Relaxed structures: Pt3Cu

One point defect at a time was put into Pt3Cu: Pt-on-Cu antisite; Cu-on-Pt antisite (next to 4 Cu and 8 Pt). The perfect cell has 32 atoms. Its lattice was held, and the atoms relaxed.

A neutral Pt-on-Cu antisite in Pt3Cu (Cmmm), 32-atom cell, relaxed in r2SCAN:
{"group": "Fmmm", "cell": {"a": 10.891, "b": 10.989, "c": 15.468}, "sites": [["Cu", "4a", 0, 0, 0], ["Cu", "8d", 0.25, 0, 0.25], ["Cu", "8f", 0.25, 0.25, 0.25], ["Cu", "8h", 0, 0.248, 0], ["Pt", "4b", 0, 0, 0.5], ["Pt", "8c", 0, 0.25, 0.25], ["Pt", "8e", 0.25, 0.25, 0], ["Pt", "8g", 0.246, 0, 0], ["Pt", "8i", 0, 0, 0.2501], ["Pt", "32p", 0.1244, 0.125, 0.1255], ["Pt", "32p", 0.1267, 0.126, 0.3739]]}

A neutral Pt-on-Cu antisite in Pt3Cu (Cmmm), 32-atom cell, relaxed in PBEsol:
{"group": "Fmmm", "cell": {"a": 10.84, "b": 10.926, "c": 15.374}, "sites": [["Cu", "4a", 0, 0, 0], ["Cu", "8d", 0.25, 0, 0.25], ["Cu", "8f", 0.25, 0.25, 0.25], ["Cu", "8h", 0, 0.2479, 0], ["Pt", "4b", 0, 0, 0.5], ["Pt", "8c", 0, 0.25, 0.25], ["Pt", "8e", 0.25, 0.25, 0], ["Pt", "8g", 0.2464, 0, 0], ["Pt", "8i", 0, 0, 0.25], ["Pt", "32p", 0.1245, 0.125, 0.1254], ["Pt", "32p", 0.1265, 0.126, 0.3739]]}

A neutral Cu-on-Pt antisite (next to 4 Cu and 8 Pt) in Pt3Cu (Cmmm), 32-atom cell, relaxed in r2SCAN:
{"group": "C2/m", "cell": {"a": 10.891, "b": 10.989, "c": 9.459, "beta": 125.15}, "sites": [["Cu", "2d", 0, 0.5, 0.5], ["Cu", "8j", 0.2482, 0.3761, 0.7484], ["Cu", "8j", 0.2496, 0.3754, 0.2506], ["Pt", "2a", 0, 0, 0], ["Pt", "2b", 0, 0.5, 0], ["Pt", "2c", 0, 0, 0.5], ["Pt", "4e", 0.25, 0.25, 0], ["Pt", "4f", 0.25, 0.25, 0.5], ["Pt", "4g", 0, 0.2502, 0], ["Pt", "4h", 0, 0.2518, 0.5], ["Pt", "4i", 0.2477, 0.5, 0.5027], ["Pt", "4i", 0.2499, 0.5, 0.9996], ["Pt", "8j", 0.0002, 0.1257, 0.2502], ["Pt", "8j", 0.0005, 0.3765, 0.7469]]}

A neutral Cu-on-Pt antisite (next to 4 Cu and 8 Pt) in Pt3Cu (Cmmm), 32-atom cell, relaxed in PBEsol:
{"group": "C2/m", "cell": {"a": 10.84, "b": 10.926, "c": 9.406, "beta": 125.19}, "sites": [["Cu", "2d", 0, 0.5, 0.5], ["Cu", "8j", 0.2482, 0.3761, 0.7485], ["Cu", "8j", 0.2497, 0.3753, 0.2506], ["Pt", "2a", 0, 0, 0], ["Pt", "2b", 0, 0.5, 0], ["Pt", "2c", 0, 0, 0.5], ["Pt", "4e", 0.25, 0.25, 0], ["Pt", "4f", 0.25, 0.25, 0.5], ["Pt", "4g", 0, 0.2503, 0], ["Pt", "4h", 0, 0.2518, 0.5], ["Pt", "4i", 0.2478, 0.5, 0.5024], ["Pt", "4i", 0.2499, 0.5, 0.9997], ["Pt", "8j", 0.0003, 0.1257, 0.2501], ["Pt", "8j", 0.0004, 0.3764, 0.7472]]}
